Relaxed surfaces of In3Cu3O8 (C2/m)

Miller indices refer to the conventional cell with roughly a = 11.1 Å, b = 6.1 Å, c = 6.1 Å, beta = 123.3°. A slab's termination, or an adsorbate's site, needn't be the most stable one. Unless it was free, the lattice is the bulk crystal's, which may come from another functional.

A (310) slab with O added as an adsorbate (18 Cu, 18 In and 49 O atoms, net moment 2.6 μB), relaxed in RPBE with the first 55 atoms held:
85
Lattice="10.6876 0 0 -3.2863 11.6319 0 0 0 23.4038" pbc="T T F"
O 6.309 11.491 6.449
O 8.939 5.351 6.641
O 7.977 8.823 6.587
O 8.697 2.256 6.756
O 0.701 10.993 6.806
O 3.163 2.67 6.881
O 2.331 5.219 6.87
O 1.553 8.385 6.891
Cu 7.88 0.516 6.966
In -1.253 10.325 7.185
Cu 10.294 1.382 7.342
In 0.294 4.81 7.268
Cu 2.353 10.017 7.255
Cu 3.964 4.248 7.351
O 4.129 9.068 7.437
In 4.554 1.299 7.519
In 3.071 7.149 7.508
Cu -1.734 7.235 7.473
In 6.179 9.597 7.461
O 5.635 3.292 7.586
In 7.672 3.926 7.613
O 1.183 0.509 7.942
O 6.326 0.129 7.993
O 4.697 5.891 8.047
O 0.23 2.932 8.339
O -0.36 6.377 8.563
O -1.178 8.772 8.707
Cu 1.964 2.09 8.896
Cu 0.411 7.932 9.213
O 6.654 9.853 9.519
O 3.635 1.129 9.599
O 8.203 4.04 9.69
O 7.408 6.64 9.722
O 2.005 6.954 9.665
O 9.025 0.845 9.766
O 2.753 3.614 9.91
In 5.429 6.064 10.037
O 1.138 9.507 9.958
In 7.037 0.314 10.097
Cu 7.262 11.469 10.439
Cu 4.398 2.752 10.48
In 9.725 2.753 10.475
Cu 8.906 5.668 10.5
Cu 2.735 8.564 10.467
In 8.082 8.567 10.472
In 1.742 5.174 10.842
In 0.051 11.077 10.901
O 6.028 1.864 11.049
O 4.331 7.623 10.983
O 0.559 1.459 11.25
O -0.251 4.658 11.169
O -1.931 10.499 11.211
O 3.466 10.173 11.269
O 5.138 4.384 11.353
O -1.176 7.287 11.424
Cu 5.059 9.186 11.745
Cu 6.768 3.431 12.079
O 6.655 8.353 12.236
O 5.838 10.755 12.369
O 8.526 2.617 12.592
O 2.315 4.983 12.828
O 0.799 11.27 12.879
O 7.572 5.043 13.028
In 1.143 1.575 13.307
O 3.154 2.188 13.446
In 2.448 10.038 13.398
In 4.151 4.3 13.502
In -0.649 7.519 13.534
Cu 7.227 9.906 13.456
In 8.502 0.724 13.643
Cu 4.814 1.287 13.58
Cu 9.185 4.171 13.561
In 6.703 6.849 13.81
O 1.369 8.187 13.764
O 3.999 8.773 13.926
O 6.465 0.329 14.046
O 5.603 2.902 13.969
O 0.106 3.294 14.056
O 10.529 0.18 14.274
O 4.762 6.202 14.346
O 8.211 8.327 14.342
Cu 1.07 4.87 14.355
Cu 3.067 7.264 14.37
O -0.768 5.63 14.515
O 2.163 5.964 15.238

A (310) slab with Cl added as an adsorbate (1 Cl, 18 Cu, 18 In and 48 O atoms, net moment 1 μB), relaxed in RPBE with the first 55 atoms held:
85
Lattice="10.6876 0 0 -3.2863 11.6319 0 0 0 23.4038" pbc="T T F"
O 6.309 11.491 6.449
O 8.939 5.351 6.641
O 7.977 8.823 6.587
O 8.697 2.256 6.756
O 0.701 10.993 6.806
O 3.163 2.67 6.881
O 2.331 5.219 6.87
O 1.553 8.385 6.891
Cu 7.88 0.516 6.966
In -1.253 10.325 7.185
Cu 10.294 1.382 7.342
In 0.294 4.81 7.268
Cu 2.353 10.017 7.255
Cu 3.964 4.248 7.351
O 4.129 9.068 7.437
In 4.554 1.299 7.519
In 3.071 7.149 7.508
Cu -1.734 7.235 7.473
In 6.179 9.597 7.461
O 5.635 3.292 7.586
In 7.672 3.926 7.613
O 1.183 0.509 7.942
O 6.326 0.129 7.993
O 4.697 5.891 8.047
O 0.23 2.932 8.339
O -0.36 6.377 8.563
O -1.178 8.772 8.707
Cu 1.964 2.09 8.896
Cu 0.411 7.932 9.213
O 6.654 9.853 9.519
O 3.635 1.129 9.599
O 8.203 4.04 9.69
O 7.408 6.64 9.722
O 2.005 6.954 9.665
O 9.025 0.845 9.766
O 2.753 3.614 9.91
In 5.429 6.064 10.037
O 1.138 9.507 9.958
In 7.037 0.314 10.097
Cu 7.262 11.469 10.439
Cu 4.398 2.752 10.48
In 9.725 2.753 10.475
Cu 8.906 5.668 10.5
Cu 2.735 8.564 10.467
In 8.082 8.567 10.472
In 1.742 5.174 10.842
In 0.051 11.077 10.901
O 6.028 1.864 11.049
O 4.331 7.623 10.983
O 0.559 1.459 11.25
O -0.251 4.658 11.169
O -1.931 10.499 11.211
O 3.466 10.173 11.269
O 5.138 4.384 11.353
O -1.176 7.287 11.424
Cu 5.069 9.2 11.709
Cu 6.748 3.428 12.097
O 6.656 8.366 12.214
O 5.84 10.744 12.38
O 8.523 2.583 12.582
O 2.403 5.451 12.867
O 0.81 11.222 12.882
O 7.64 5.014 12.964
O 3.143 2.153 13.218
In 1.123 1.545 13.325
O 1.41 8.065 13.434
Cu 7.246 9.877 13.442
In 2.452 10.006 13.429
Cu 4.834 1.26 13.502
In -0.614 7.414 13.463
Cu 9.215 4.112 13.564
In 4 4.2 13.576
Cu 3.113 7.105 13.585
In 8.521 0.71 13.662
In 6.739 6.799 13.711
O 5.607 2.891 13.86
O 6.475 0.306 14.048
O 4.758 6.183 14.014
O 3.91 8.692 14.049
O -0.014 3.111 14.249
O 10.554 0.103 14.279
O 8.252 8.251 14.288
O -0.73 5.579 14.52
Cu 0.857 4.671 15.028
Cl 2.747 4.216 16.019

A (310) slab (18 Cu, 18 In and 48 O atoms, net moment 1.5 μB), relaxed in RPBE with the first 55 atoms held:
84
Lattice="10.6876 0 0 -3.2863 11.6319 0 0 0 23.4038" pbc="T T F"
O 6.309 11.491 6.449
O 8.939 5.351 6.641
O 7.977 8.823 6.587
O 8.697 2.256 6.756
O 0.701 10.993 6.806
O 3.163 2.67 6.881
O 2.331 5.219 6.87
O 1.553 8.385 6.891
Cu 7.88 0.516 6.966
In -1.253 10.325 7.185
Cu 10.294 1.382 7.342
In 0.294 4.81 7.268
Cu 2.353 10.017 7.255
Cu 3.964 4.248 7.351
O 4.129 9.068 7.437
In 4.554 1.299 7.519
In 3.071 7.149 7.508
Cu -1.734 7.235 7.473
In 6.179 9.597 7.461
O 5.635 3.292 7.586
In 7.672 3.926 7.613
O 1.183 0.509 7.942
O 6.326 0.129 7.993
O 4.697 5.891 8.047
O 0.23 2.932 8.339
O -0.36 6.377 8.563
O -1.178 8.772 8.707
Cu 1.964 2.09 8.896
Cu 0.411 7.932 9.213
O 6.654 9.853 9.519
O 3.635 1.129 9.599
O 8.203 4.04 9.69
O 7.408 6.64 9.722
O 2.005 6.954 9.665
O 9.025 0.845 9.766
O 2.753 3.614 9.91
In 5.429 6.064 10.037
O 1.138 9.507 9.958
In 7.037 0.314 10.097
Cu 7.262 11.469 10.439
Cu 4.398 2.752 10.48
In 9.725 2.753 10.475
Cu 8.906 5.668 10.5
Cu 2.735 8.564 10.467
In 8.082 8.567 10.472
In 1.742 5.174 10.842
In 0.051 11.077 10.901
O 6.028 1.864 11.049
O 4.331 7.623 10.983
O 0.559 1.459 11.25
O -0.251 4.658 11.169
O -1.931 10.499 11.211
O 3.466 10.173 11.269
O 5.138 4.384 11.353
O -1.176 7.287 11.424
Cu 5.062 9.197 11.731
Cu 6.802 3.416 12.018
O 6.654 8.358 12.233
O 5.831 10.758 12.374
O 8.525 2.572 12.596
O 0.779 11.239 12.895
O 7.576 4.987 12.997
O 2.448 5.369 12.951
In 1.095 1.567 13.328
O 3.13 2.203 13.35
In 4.217 4.198 13.44
In 2.409 9.985 13.431
In -0.697 7.533 13.481
O 1.356 8.063 13.502
Cu 7.205 9.896 13.47
Cu 4.795 1.249 13.601
Cu 9.159 4.118 13.596
In 8.467 0.695 13.667
Cu 3.128 7.116 13.686
In 6.734 6.807 13.752
Cu 0.893 4.972 13.971
O 3.931 8.748 14.039
O 6.433 0.28 14.074
O 5.582 2.82 14.108
O 4.778 6.143 14.14
O 0.07 3.237 14.179
O 10.511 0.147 14.297
O 8.189 8.309 14.353
O -0.815 5.64 14.488
